Relaxed structures from a DFT study of an adlayer of SiF on Pt(111)

They can include metastable forms and reference structures, such as a clean host or a free molecule. Learned potentials proposed many of the starting structures, and made any amorphous part.

A slab (F9Pt76Si9), relaxed in rev-vdW-DF2 with the first 38 atoms held:
94
Lattice="12.1874 0 0 -6.0937 10.5546 0 0 0 25" pbc="T T F"
Pt 0 0 6
Pt 4.811 0.555 6
Pt 9.622 1.111 6
Pt 2.245 1.667 6
Pt 7.056 2.222 6
Pt -0.321 2.777 6
Pt 4.49 3.333 6
Pt 9.301 3.889 6
Pt 1.924 4.444 6
Pt 6.735 5 6
Pt -0.641 5.555 6
Pt 4.169 6.111 6
Pt -3.207 6.666 6
Pt 1.604 7.222 6
Pt 6.414 7.777 6
Pt -0.962 8.333 6
Pt 3.849 8.888 6
Pt -3.528 9.444 6
Pt 1.283 9.999 6
Pt 3.207 0.37 8.283
Pt 8.018 0.926 8.283
Pt 0.641 1.481 8.283
Pt 5.452 2.037 8.283
Pt 10.263 2.592 8.283
Pt 2.886 3.148 8.283
Pt 7.697 3.703 8.283
Pt 0.321 4.259 8.283
Pt 5.132 4.814 8.283
Pt -2.245 5.37 8.283
Pt 2.566 5.925 8.283
Pt 7.377 6.481 8.283
Pt 0 7.036 8.283
Pt 4.811 7.592 8.283
Pt -2.566 8.147 8.283
Pt 2.245 8.703 8.283
Pt -5.132 9.258 8.283
Pt -0.321 9.814 8.283
Pt 4.49 10.369 8.283
Pt 8.67 2.467 10.549
Pt 1.327 2.997 10.541
Pt -4.163 7.908 10.541
Pt 2.84 10.211 10.546
Pt 1.602 0.122 10.591
Pt 6.409 0.771 10.6
Pt 11.283 1.328 10.588
Pt 3.892 1.817 10.55
Pt 6.095 3.521 10.586
Pt -1.298 4.108 10.633
Pt 3.56 4.622 10.604
Pt 8.321 5.166 10.607
Pt 0.949 5.715 10.571
Pt 5.722 6.278 10.553
Pt -1.617 6.881 10.57
Pt 3.194 7.384 10.63
Pt 0.677 8.524 10.57
Pt 5.401 9.109 10.587
Pt -1.892 9.628 10.628
Pt 9.614 1.133 12.712
Pt 2.26 1.678 12.712
Pt 6.414 7.769 12.708
Pt 0.092 3.185 12.941
Pt -3.387 8.895 12.942
Pt 3.309 9.057 12.95
Pt 7.382 2.691 13.027
Pt 4.725 2.833 13.035
Pt 6.176 5.063 13.046
Pt -0.944 5.82 12.985
Pt 1.544 6.838 12.976
Pt -0.587 8.482 12.98
Pt 0.001 0.009 13.16
Pt 7.118 0.033 13.157
Pt 2.559 4.391 13.165
Pt 8.616 6.155 13.167
Pt 4.369 0.293 13.525
Pt 9.761 3.649 13.532
Pt 4.158 6.643 13.54
Si 2.075 0.06 14.369
Si 11.111 1.777 14.37
Si 0.702 5 14.376
Si -2.118 7.466 14.378
Si 1.427 8.673 14.372
Si 5.115 8.74 14.375
Si 6.029 1.518 14.568
Si 7.869 4.469 14.575
Si 4.387 4.589 14.578
F 1.978 0.091 15.961
F 11.132 1.674 15.962
F 0.628 5.028 15.967
F -2.056 7.523 15.969
F 1.438 8.595 15.964
F 5.201 8.812 15.967
F 6.203 1.72 16.136
F 4.473 4.335 16.146
F 7.609 4.511 16.144

A slab (F9Pt76Si9), relaxed in rev-vdW-DF2 with the first 38 atoms held:
94
Lattice="12.1874 0 0 -6.0937 10.5546 0 0 0 25" pbc="T T F"
Pt 0 0 6
Pt 4.811 0.555 6
Pt 9.622 1.111 6
Pt 2.245 1.667 6
Pt 7.056 2.222 6
Pt -0.321 2.777 6
Pt 4.49 3.333 6
Pt 9.301 3.889 6
Pt 1.924 4.444 6
Pt 6.735 5 6
Pt -0.641 5.555 6
Pt 4.169 6.111 6
Pt -3.207 6.666 6
Pt 1.604 7.222 6
Pt 6.414 7.777 6
Pt -0.962 8.333 6
Pt 3.849 8.888 6
Pt -3.528 9.444 6
Pt 1.283 9.999 6
Pt 3.207 0.37 8.283
Pt 8.018 0.926 8.283
Pt 0.641 1.481 8.283
Pt 5.452 2.037 8.283
Pt 10.263 2.592 8.283
Pt 2.886 3.148 8.283
Pt 7.697 3.703 8.283
Pt 0.321 4.259 8.283
Pt 5.132 4.814 8.283
Pt -2.245 5.37 8.283
Pt 2.566 5.925 8.283
Pt 7.377 6.481 8.283
Pt 0 7.036 8.283
Pt 4.811 7.592 8.283
Pt -2.566 8.147 8.283
Pt 2.245 8.703 8.283
Pt -5.132 9.258 8.283
Pt -0.321 9.814 8.283
Pt 4.49 10.369 8.283
Pt 6.069 3.542 10.515
Pt 8.416 5.204 10.534
Pt 5.468 9.044 10.486
Pt 1.607 0.157 10.574
Pt 6.363 0.698 10.568
Pt 3.802 1.887 10.63
Pt 8.658 2.411 10.608
Pt 1.229 2.966 10.568
Pt -1.287 4.106 10.605
Pt 3.516 4.639 10.571
Pt 0.996 5.744 10.584
Pt 5.753 6.297 10.592
Pt -1.56 6.858 10.605
Pt 3.169 7.408 10.555
Pt 0.678 8.542 10.606
Pt -1.95 9.666 10.566
Pt 2.841 10.257 10.58
Pt 11.202 1.315 10.69
Pt -4.158 7.937 10.65
Pt 3.906 8.917 12.645
Pt 6.793 2.187 12.69
Pt 6.968 4.972 12.743
Pt -0.949 8.474 12.769
Pt 1.772 1.576 12.943
Pt 6.191 10.145 12.852
Pt 2.019 4.233 12.975
Pt 4.418 0.961 13.133
Pt -0.487 3.162 13.062
Pt 4.659 3.759 13.111
Pt -0.169 5.896 13.054
Pt 3.717 6.283 13.066
Pt -2.923 6.406 13.057
Pt 6.28 7.518 13.113
Pt -3.464 9.349 13.083
Pt 9.099 3.521 13.214
Pt 9.921 0.966 13.318
Pt 1.581 8.009 13.342
Pt 0.682 10.448 14.038
Si -0.152 1.294 14.393
Si 3.208 2.581 14.414
Si -1.687 4.858 14.433
Si 5.478 5.627 14.39
Si 1.757 6.007 14.446
Si -4.128 7.687 14.521
Si 8.114 1.851 14.588
Si -1.567 9.743 14.601
Si 2.822 9.663 14.565
F -0.003 1.22 15.977
F 3.109 2.587 16.001
F -1.616 4.899 16.026
F 5.569 5.572 15.979
F 1.795 5.853 16.03
F 3.363 9.412 16.046
F 8.094 2.221 16.141
F -4.127 7.626 16.109
F -1.838 9.51 16.155

A slab (F9Pt76Si9), relaxed in rev-vdW-DF2 with the first 38 atoms held:
94
Lattice="12.1874 0 0 -6.0937 10.5546 0 0 0 25" pbc="T T F"
Pt 0 0 6
Pt 4.811 0.555 6
Pt 9.622 1.111 6
Pt 2.245 1.667 6
Pt 7.056 2.222 6
Pt -0.321 2.777 6
Pt 4.49 3.333 6
Pt 9.301 3.889 6
Pt 1.924 4.444 6
Pt 6.735 5 6
Pt -0.641 5.555 6
Pt 4.169 6.111 6
Pt -3.207 6.666 6
Pt 1.604 7.222 6
Pt 6.414 7.777 6
Pt -0.962 8.333 6
Pt 3.849 8.888 6
Pt -3.528 9.444 6
Pt 1.283 9.999 6
Pt 3.207 0.37 8.283
Pt 8.018 0.926 8.283
Pt 0.641 1.481 8.283
Pt 5.452 2.037 8.283
Pt 10.263 2.592 8.283
Pt 2.886 3.148 8.283
Pt 7.697 3.703 8.283
Pt 0.321 4.259 8.283
Pt 5.132 4.814 8.283
Pt -2.245 5.37 8.283
Pt 2.566 5.925 8.283
Pt 7.377 6.481 8.283
Pt 0 7.036 8.283
Pt 4.811 7.592 8.283
Pt -2.566 8.147 8.283
Pt 2.245 8.703 8.283
Pt -5.132 9.258 8.283
Pt -0.321 9.814 8.283
Pt 4.49 10.369 8.283
Pt 3.855 1.836 10.515
Pt 1.243 3.006 10.54
Pt 1.639 0.192 10.56
Pt 6.415 0.684 10.619
Pt 11.233 1.292 10.621
Pt 8.634 2.383 10.564
Pt 6.16 3.516 10.558
Pt -1.285 4.09 10.587
Pt 3.544 4.644 10.615
Pt 8.302 5.208 10.582
Pt 0.96 5.688 10.556
Pt 5.747 6.268 10.621
Pt -1.609 6.862 10.609
Pt -4.153 7.955 10.56
Pt 0.686 8.491 10.568
Pt 5.407 9.121 10.552
Pt -1.915 9.608 10.565
Pt 2.913 10.171 10.595
Pt 3.246 7.39 10.681
Pt 4.671 3.19 12.687
Pt 6.383 7.913 12.66
Pt 2.22 2.037 12.809
Pt 9.279 3.903 12.754
Pt 1.485 6.989 12.795
Pt 9.529 1.213 12.939
Pt 0.494 0.004 12.989
Pt 4.391 0.507 13.044
Pt -0.354 2.776 13.015
Pt -0.748 8.528 12.963
Pt 1.774 9.614 13.036
Pt 6.861 1.678 13.125
Pt -0.896 5.715 13.055
Pt -3.337 8.949 13.117
Pt 8.396 6.313 13.22
Pt 2.426 4.591 13.275
Pt 4.238 6.566 13.48
Pt 4.333 9.379 13.719
Pt 6.702 4.333 13.946
Si 2.416 0.32 14.363
Si 0.449 4.439 14.425
Si -2.062 7.263 14.398
Si 0.043 10.348 14.365
Si 11.237 0.982 14.506
Si 8.38 2.726 14.524
Si 4.367 4.49 14.619
Si 6.43 6.573 14.568
Si 2.673 7.97 14.556
F 2.364 0.413 15.952
F 0.362 4.424 16.017
F -1.986 7.339 15.988
F 0.028 10.293 15.956
F 11.355 1.212 16.075
F 8.754 2.553 16.063
F 6.503 7.092 16.074
F 2.28 7.833 16.094
F 4.119 4.224 16.172

A slab (F9Pt76Si9), relaxed in rev-vdW-DF2 with the first 38 atoms held:
94
Lattice="12.1874 0 0 -6.0937 10.5546 0 0 0 25" pbc="T T F"
Pt 0 0 6
Pt 4.811 0.555 6
Pt 9.622 1.111 6
Pt 2.245 1.667 6
Pt 7.056 2.222 6
Pt -0.321 2.777 6
Pt 4.49 3.333 6
Pt 9.301 3.889 6
Pt 1.924 4.444 6
Pt 6.735 5 6
Pt -0.641 5.555 6
Pt 4.169 6.111 6
Pt -3.207 6.666 6
Pt 1.604 7.222 6
Pt 6.414 7.777 6
Pt -0.962 8.333 6
Pt 3.849 8.888 6
Pt -3.528 9.444 6
Pt 1.283 9.999 6
Pt 3.207 0.37 8.283
Pt 8.018 0.926 8.283
Pt 0.641 1.481 8.283
Pt 5.452 2.037 8.283
Pt 10.263 2.592 8.283
Pt 2.886 3.148 8.283
Pt 7.697 3.703 8.283
Pt 0.321 4.259 8.283
Pt 5.132 4.814 8.283
Pt -2.245 5.37 8.283
Pt 2.566 5.925 8.283
Pt 7.377 6.481 8.283
Pt 0 7.036 8.283
Pt 4.811 7.592 8.283
Pt -2.566 8.147 8.283
Pt 2.245 8.703 8.283
Pt -5.132 9.258 8.283
Pt -0.321 9.814 8.283
Pt 4.49 10.369 8.283
Pt 8.678 2.377 10.545
Pt 0.603 8.464 10.528
Pt 1.589 0.165 10.586
Pt 6.434 0.692 10.633
Pt 11.216 1.339 10.602
Pt 3.877 1.828 10.588
Pt 1.294 2.998 10.568
Pt 6.074 3.481 10.577
Pt -1.277 4.095 10.586
Pt 3.564 4.629 10.557
Pt 8.333 5.14 10.62
Pt 0.946 5.709 10.586
Pt 5.822 6.297 10.581
Pt -1.644 6.869 10.564
Pt 3.167 7.428 10.551
Pt -4.122 7.967 10.634
Pt 5.524 9.087 10.556
Pt -1.929 9.655 10.586
Pt 2.91 10.194 10.587
Pt 2.182 1.623 12.721
Pt 4.195 6.371 12.819
Pt 4.062 8.941 12.822
Pt 1.435 9.469 12.832
Pt 7.134 2.288 12.872
Pt 9.651 3.419 12.929
Pt -2.224 8.26 12.87
Pt -0.237 0.511 13.042
Pt 6.247 4.801 13.036
Pt -0.896 5.817 12.991
Pt 1.613 6.862 13.031
Pt 6.576 7.645 12.971
Pt 5.104 0.087 13.147
Pt 0.079 3.298 13.148
Pt 2.495 4.352 13.084
Pt 4.534 2.695 13.3
Pt 8.645 5.946 13.264
Pt 9.255 0.816 13.421
Si -0.196 8.101 13.919
Pt -4.158 9.817 13.931
Si 7.057 0.569 14.427
Si 7.951 4.008 14.384
Si 10.882 2.049 14.5
Si 4.38 4.717 14.471
Si 0.781 5.126 14.455
Si 5.701 9.211 14.465
Si 3.492 0.947 14.594
Si -3.712 7.694 14.706
F -0.253 8.157 15.527
F 6.967 0.591 16.015
F 7.918 3.799 15.962
F 0.781 5.18 16.044
F 5.359 9.079 16.016
F -1.206 2.131 16.087
F 4.37 4.906 16.05
F 3.555 1.239 16.163
F -3.654 7.415 16.276

A slab (F10Pt76Si10), relaxed in rev-vdW-DF2 with the first 38 atoms held:
96
Lattice="12.1874 0 0 -6.0937 10.5546 0 0 0 25" pbc="T T F"
Pt 0 0 6
Pt 4.811 0.555 6
Pt 9.622 1.111 6
Pt 2.245 1.667 6
Pt 7.056 2.222 6
Pt -0.321 2.777 6
Pt 4.49 3.333 6
Pt 9.301 3.889 6
Pt 1.924 4.444 6
Pt 6.735 5 6
Pt -0.641 5.555 6
Pt 4.169 6.111 6
Pt -3.207 6.666 6
Pt 1.604 7.222 6
Pt 6.414 7.777 6
Pt -0.962 8.333 6
Pt 3.849 8.888 6
Pt -3.528 9.444 6
Pt 1.283 9.999 6
Pt 3.207 0.37 8.283
Pt 8.018 0.926 8.283
Pt 0.641 1.481 8.283
Pt 5.452 2.037 8.283
Pt 10.263 2.592 8.283
Pt 2.886 3.148 8.283
Pt 7.697 3.703 8.283
Pt 0.321 4.259 8.283
Pt 5.132 4.814 8.283
Pt -2.245 5.37 8.283
Pt 2.566 5.925 8.283
Pt 7.377 6.481 8.283
Pt 0 7.036 8.283
Pt 4.811 7.592 8.283
Pt -2.566 8.147 8.283
Pt 2.245 8.703 8.283
Pt -5.132 9.258 8.283
Pt -0.321 9.814 8.283
Pt 4.49 10.369 8.283
Pt 6.432 0.683 10.539
Pt 11.322 1.318 10.545
Pt 8.641 2.381 10.535
Pt 5.758 6.317 10.548
Pt 3.256 7.381 10.54
Pt -4.097 7.96 10.534
Pt 1.605 0.171 10.608
Pt 3.821 1.833 10.629
Pt 6.096 3.516 10.571
Pt -1.336 4.131 10.556
Pt 3.497 4.562 10.598
Pt 8.343 5.232 10.594
Pt 0.919 5.68 10.561
Pt 0.65 8.497 10.626
Pt 5.503 9.065 10.618
Pt -1.908 9.599 10.581
Pt 2.951 10.154 10.552
Pt 1.282 2.966 10.673
Pt -1.586 6.86 10.752
Pt 9.851 1.22 12.724
Pt 1.73 7.056 12.666
Pt 4.867 0.442 12.825
Pt 6.624 5.189 12.836
Pt -0.499 3.276 12.931
Pt 8.934 3.738 12.866
Pt 6.804 7.824 12.898
Pt -2.784 8.521 12.931
Pt 7.212 1.671 12.998
Pt 4.903 3.129 13.047
Pt 3.832 5.572 13.107
Pt 2.054 9.702 13.095
Pt 2.321 0.583 13.225
Pt 4.226 8.196 13.166
Pt 5.903 10.329 13.233
Pt 2.159 3.388 13.363
Pt -0.277 8.57 13.506
Pt -0.39 5.876 13.79
Pt -3.199 6.114 13.951
Si 0.544 1.779 14.285
Si 6.963 3.49 14.335
Si 1.845 5.436 14.436
Si 5.464 6.584 14.389
Si -4.442 9.273 14.417
Si 3.894 10.153 14.441
Si 6.489 0.009 14.501
Si 3.673 1.928 14.539
Si -1.835 4.231 14.624
Si -1.689 7.519 14.958
F 0.458 1.772 15.885
F 6.986 3.536 15.926
F 2.099 5.668 16
F 5.644 6.546 15.97
F -4.434 9.156 16.005
F 3.802 10.312 16.022
F 6.483 0.24 16.074
F 3.879 1.811 16.114
F -1.916 3.654 16.108
F -1.706 7.871 16.51

A slab (F10Pt76Si10), relaxed in rev-vdW-DF2 with the first 38 atoms held:
96
Lattice="12.1874 0 0 -6.0937 10.5546 0 0 0 25" pbc="T T F"
Pt 0 0 6
Pt 4.811 0.555 6
Pt 9.622 1.111 6
Pt 2.245 1.667 6
Pt 7.056 2.222 6
Pt -0.321 2.777 6
Pt 4.49 3.333 6
Pt 9.301 3.889 6
Pt 1.924 4.444 6
Pt 6.735 5 6
Pt -0.641 5.555 6
Pt 4.169 6.111 6
Pt -3.207 6.666 6
Pt 1.604 7.222 6
Pt 6.414 7.777 6
Pt -0.962 8.333 6
Pt 3.849 8.888 6
Pt -3.528 9.444 6
Pt 1.283 9.999 6
Pt 3.207 0.37 8.283
Pt 8.018 0.926 8.283
Pt 0.641 1.481 8.283
Pt 5.452 2.037 8.283
Pt 10.263 2.592 8.283
Pt 2.886 3.148 8.283
Pt 7.697 3.703 8.283
Pt 0.321 4.259 8.283
Pt 5.132 4.814 8.283
Pt -2.245 5.37 8.283
Pt 2.566 5.925 8.283
Pt 7.377 6.481 8.283
Pt 0 7.036 8.283
Pt 4.811 7.592 8.283
Pt -2.566 8.147 8.283
Pt 2.245 8.703 8.283
Pt -5.132 9.258 8.283
Pt -0.321 9.814 8.283
Pt 4.49 10.369 8.283
Pt 3.801 1.885 10.548
Pt 8.623 2.352 10.53
Pt -1.313 4.104 10.537
Pt 3.287 7.395 10.506
Pt 0.62 8.535 10.541
Pt -1.933 9.616 10.527
Pt 6.422 0.718 10.56
Pt 11.285 1.3 10.604
Pt 6.107 3.525 10.585
Pt 3.504 4.582 10.61
Pt 8.321 5.183 10.579
Pt 0.964 5.721 10.64
Pt 5.774 6.33 10.572
Pt -4.106 7.957 10.55
Pt 5.504 9.119 10.589
Pt 2.88 10.118 10.573
Pt 1.273 2.949 10.654
Pt -1.573 6.839 10.66
Pt 1.621 0.198 10.854
Pt 1.826 7.435 12.646
Pt 4.718 0.57 12.671
Pt 9.648 1.024 12.726
Pt -0.619 3.077 12.916
Pt 8.802 3.631 12.899
Pt 6.73 8.113 12.856
Pt 4.861 3.266 13.009
Pt 6.604 5.369 12.984
Pt 3.891 5.855 13.016
Pt -3.058 6.256 13.038
Pt -2.983 8.935 13.019
Pt 4.182 8.639 13.112
Pt 7.07 1.625 13.181
Pt 2.014 3.775 13.217
Pt -0.366 8.703 13.184
Pt -0.285 5.869 13.285
Pt -0.085 0.243 13.469
Pt 2.461 0.908 13.866
Pt 1.946 9.779 13.995
Si -1.854 4.5 14.334
Si 1.863 5.821 14.325
Si 5.417 6.906 14.344
Si 6.881 3.57 14.364
Si -1.74 7.46 14.486
Si 5.976 0.051 14.595
Si 0.669 2.232 14.589
Si -4.595 9.436 14.604
Si 3.503 2.774 14.747
Si 4.059 10.379 14.736
F -1.976 4.38 15.92
F 1.981 6.028 15.904
F 5.471 6.948 15.936
F 6.881 3.599 15.958
F 5.428 0.289 16.075
F 0.43 2.521 16.142
F -1.822 7.524 16.076
F -4.641 9.035 16.142
F 3.689 3.145 16.283
F 4.293 10.531 16.307

A slab (F10Pt76Si10), relaxed in rev-vdW-DF2 with the first 38 atoms held:
96
Lattice="12.1874 0 0 -6.0937 10.5546 0 0 0 25" pbc="T T F"
Pt 0 0 6
Pt 4.811 0.555 6
Pt 9.622 1.111 6
Pt 2.245 1.667 6
Pt 7.056 2.222 6
Pt -0.321 2.777 6
Pt 4.49 3.333 6
Pt 9.301 3.889 6
Pt 1.924 4.444 6
Pt 6.735 5 6
Pt -0.641 5.555 6
Pt 4.169 6.111 6
Pt -3.207 6.666 6
Pt 1.604 7.222 6
Pt 6.414 7.777 6
Pt -0.962 8.333 6
Pt 3.849 8.888 6
Pt -3.528 9.444 6
Pt 1.283 9.999 6
Pt 3.207 0.37 8.283
Pt 8.018 0.926 8.283
Pt 0.641 1.481 8.283
Pt 5.452 2.037 8.283
Pt 10.263 2.592 8.283
Pt 2.886 3.148 8.283
Pt 7.697 3.703 8.283
Pt 0.321 4.259 8.283
Pt 5.132 4.814 8.283
Pt -2.245 5.37 8.283
Pt 2.566 5.925 8.283
Pt 7.377 6.481 8.283
Pt 0 7.036 8.283
Pt 4.811 7.592 8.283
Pt -2.566 8.147 8.283
Pt 2.245 8.703 8.283
Pt -5.132 9.258 8.283
Pt -0.321 9.814 8.283
Pt 4.49 10.369 8.283
Pt 11.194 1.251 10.544
Pt 8.441 5.171 10.539
Pt 0.95 5.744 10.538
Pt 0.621 8.501 10.527
Pt 1.559 0.235 10.582
Pt 6.423 0.755 10.566
Pt 3.815 1.925 10.558
Pt 8.642 2.421 10.614
Pt 1.296 2.995 10.593
Pt 6.118 3.496 10.557
Pt -1.27 4.025 10.645
Pt 5.75 6.33 10.552
Pt -1.563 6.854 10.612
Pt 3.208 7.374 10.55
Pt -4.125 7.972 10.581
Pt 5.435 9.059 10.632
Pt -1.964 9.621 10.586
Pt 3.556 4.649 10.667
Pt 2.854 10.161 10.674
Pt 6.853 5.085 12.634
Pt 4.719 0.621 12.688
Pt 0.332 7.063 12.834
Pt 9.658 1.309 12.874
Pt 0.061 2.147 12.867
Pt 1.785 4.66 12.913
Pt -2.948 6.388 12.939
Pt 6.726 7.685 12.941
Pt 0.889 9.723 12.902
Pt 3.296 8.526 12.976
Pt -3.78 9.883 12.991
Pt 5 3.311 13.132
Pt 2.625 2.125 13.298
Pt -0.836 4.681 13.349
Pt 4.296 5.976 13.282
Pt 5.577 10.078 13.308
Pt 8.857 3.773 13.67
Pt 7.123 1.668 13.818
Pt -1.544 8.692 13.882
Si 2.202 6.738 14.078
Si 2.669 10.355 14.331
Si 5.044 7.99 14.45
Si 1.155 0.722 14.451
Si -1.456 2.744 14.526
Si 3.318 4.009 14.528
Si -3.741 8.014 14.462
Si 6.746 3.844 14.648
Si -1.162 6.521 14.656
Si 5.639 0.042 14.758
F 2.034 6.844 15.672
F 2.792 10.238 15.92
F 1.2 0.689 16.044
F -4.071 7.862 16.017
F 5.016 7.984 16.039
F -1.246 2.381 16.063
F 3.271 4.083 16.116
F 6.438 4.34 16.128
F -1.151 6.326 16.239
F 5.502 0.228 16.336

A slab (F10Pt76Si10), relaxed in rev-vdW-DF2 with the first 38 atoms held:
96
Lattice="12.1874 0 0 -6.0937 10.5546 0 0 0 25" pbc="T T F"
Pt 0 0 6
Pt 4.811 0.555 6
Pt 9.622 1.111 6
Pt 2.245 1.667 6
Pt 7.056 2.222 6
Pt -0.321 2.777 6
Pt 4.49 3.333 6
Pt 9.301 3.889 6
Pt 1.924 4.444 6
Pt 6.735 5 6
Pt -0.641 5.555 6
Pt 4.169 6.111 6
Pt -3.207 6.666 6
Pt 1.604 7.222 6
Pt 6.414 7.777 6
Pt -0.962 8.333 6
Pt 3.849 8.888 6
Pt -3.528 9.444 6
Pt 1.283 9.999 6
Pt 3.207 0.37 8.283
Pt 8.018 0.926 8.283
Pt 0.641 1.481 8.283
Pt 5.452 2.037 8.283
Pt 10.263 2.592 8.283
Pt 2.886 3.148 8.283
Pt 7.697 3.703 8.283
Pt 0.321 4.259 8.283
Pt 5.132 4.814 8.283
Pt -2.245 5.37 8.283
Pt 2.566 5.925 8.283
Pt 7.377 6.481 8.283
Pt 0 7.036 8.283
Pt 4.811 7.592 8.283
Pt -2.566 8.147 8.283
Pt 2.245 8.703 8.283
Pt -5.132 9.258 8.283
Pt -0.321 9.814 8.283
Pt 4.49 10.369 8.283
Pt 1.621 0.19 10.497
Pt 3.859 1.811 10.51
Pt 8.63 2.32 10.512
Pt 1.268 3.038 10.539
Pt -1.279 4.056 10.493
Pt 6.408 0.722 10.618
Pt 11.215 1.315 10.559
Pt 6.091 3.553 10.598
Pt 3.546 4.666 10.612
Pt 8.308 5.168 10.566
Pt 0.989 5.801 10.607
Pt 5.75 6.316 10.645
Pt -1.604 6.851 10.568
Pt -4.115 7.951 10.589
Pt 5.439 9.031 10.61
Pt -1.843 9.611 10.603
Pt 2.888 10.125 10.576
Pt 3.2 7.422 10.743
Pt 0.655 8.512 10.695
Pt 0.109 0.051 12.724
Pt 9.378 3.605 12.7
Pt 2.126 1.825 12.76
Pt 4.567 2.955 12.818
Pt -0.828 5.367 12.763
Pt 7.09 2.254 12.93
Pt 1.932 4.493 12.919
Pt 6.715 7.967 12.93
Pt -3.335 9.846 12.892
Pt 9.617 0.919 12.952
Pt 2.052 9.064 12.968
Pt -1.518 7.904 13.132
Pt 6.011 5.228 13.249
Pt 8.651 6.064 13.196
Pt -0.44 10.396 13.192
Pt -0.338 2.721 13.27
Pt 3.559 6.607 13.402
Si 3.879 1.063 14.095
Si 7.7 0.479 14.223
Pt 0.91 6.892 14.206
Pt 4.525 9.098 14.166
Si 7.762 4.108 14.294
Si 3.851 4.487 14.32
Si -3.547 8.065 14.354
Si 11.236 0.906 14.646
Si 0.328 4.541 14.642
Si 5.556 7.022 14.701
Si -0.308 8.734 14.865
Si 2.72 7.998 15.171
F 3.78 1.139 15.691
F 7.812 0.467 15.825
F 7.924 3.933 15.873
F 3.753 4.275 15.9
F -3.618 8.25 15.937
F 11.313 1.155 16.217
F 0.261 4.224 16.204
F 5.857 6.737 16.241
F -0.615 9.084 16.386
F 2.733 8.012 16.768

A slab (F12Pt76Si12), relaxed in rev-vdW-DF2 with the first 38 atoms held:
100
Lattice="12.1874 0 0 -6.0937 10.5546 0 0 0 25" pbc="T T F"
Pt 0 0 6
Pt 4.811 0.555 6
Pt 9.622 1.111 6
Pt 2.245 1.667 6
Pt 7.056 2.222 6
Pt -0.321 2.777 6
Pt 4.49 3.333 6
Pt 9.301 3.889 6
Pt 1.924 4.444 6
Pt 6.735 5 6
Pt -0.641 5.555 6
Pt 4.169 6.111 6
Pt -3.207 6.666 6
Pt 1.604 7.222 6
Pt 6.414 7.777 6
Pt -0.962 8.333 6
Pt 3.849 8.888 6
Pt -3.528 9.444 6
Pt 1.283 9.999 6
Pt 3.207 0.37 8.283
Pt 8.018 0.926 8.283
Pt 0.641 1.481 8.283
Pt 5.452 2.037 8.283
Pt 10.263 2.592 8.283
Pt 2.886 3.148 8.283
Pt 7.697 3.703 8.283
Pt 0.321 4.259 8.283
Pt 5.132 4.814 8.283
Pt -2.245 5.37 8.283
Pt 2.566 5.925 8.283
Pt 7.377 6.481 8.283
Pt 0 7.036 8.283
Pt 4.811 7.592 8.283
Pt -2.566 8.147 8.283
Pt 2.245 8.703 8.283
Pt -5.132 9.258 8.283
Pt -0.321 9.814 8.283
Pt 4.49 10.369 8.283
Pt 6.405 0.769 10.509
Pt 3.577 4.59 10.523
Pt 5.835 6.284 10.524
Pt 3.171 7.369 10.496
Pt 0.622 8.48 10.484
Pt -1.939 9.652 10.536
Pt 2.957 10.259 10.525
Pt 1.58 0.217 10.631
Pt 3.833 1.854 10.6
Pt 8.71 2.445 10.598
Pt 1.26 2.99 10.577
Pt 0.894 5.763 10.577
Pt -1.668 6.785 10.604
Pt -4.168 7.954 10.614
Pt 5.49 9.116 10.582
Pt 6.101 3.52 10.675
Pt -1.315 4.069 10.725
Pt 8.325 5.188 10.656
Pt 11.237 1.357 10.882
Pt 1.982 4.701 12.73
Pt 4.253 6.147 12.715
Pt -0.918 8.268 12.719
Pt 3.757 8.736 12.686
Pt 1.239 9.911 12.654
Pt 7.172 2.022 12.838
Pt -3.343 9.393 12.872
Pt 1.104 1.641 12.991
Pt 7.032 6.845 12.979
Pt 4.941 0.402 13.092
Pt 3.664 2.744 13.248
Pt 8.638 4.357 13.203
Pt -0.562 5.482 13.185
Pt 6.258 9.569 13.334
Pt 1.549 7.302 13.393
Pt 9.667 0.581 13.625
Pt -1.31 2.921 13.555
Pt 5.925 4.301 13.617
Si 2.894 0.748 14.204
Si 5.167 7.679 14.181
Si 0.787 3.6 14.281
Pt -2.734 6.951 14.394
Si 5.57 2.135 14.525
Si 3.695 4.757 14.456
Si 2.367 9.25 14.549
Si -0.46 0.84 14.609
Si 8.66 2.384 14.558
Si -0.394 7.328 14.782
Si -4.339 8.561 14.822
Si 7.495 5.558 14.907
Si -1.951 4.824 14.955
F 2.804 0.664 15.803
F 4.952 7.536 15.762
F 1.04 3.666 15.856
F 3.44 5.065 15.994
F 5.596 1.914 16.101
F 8.359 2.508 16.123
F 2.343 9.22 16.14
F -0.227 0.902 16.184
F 0.005 7.533 16.315
F -4.697 8.842 16.351
F -1.722 4.464 16.491
F 7.173 5.459 16.467
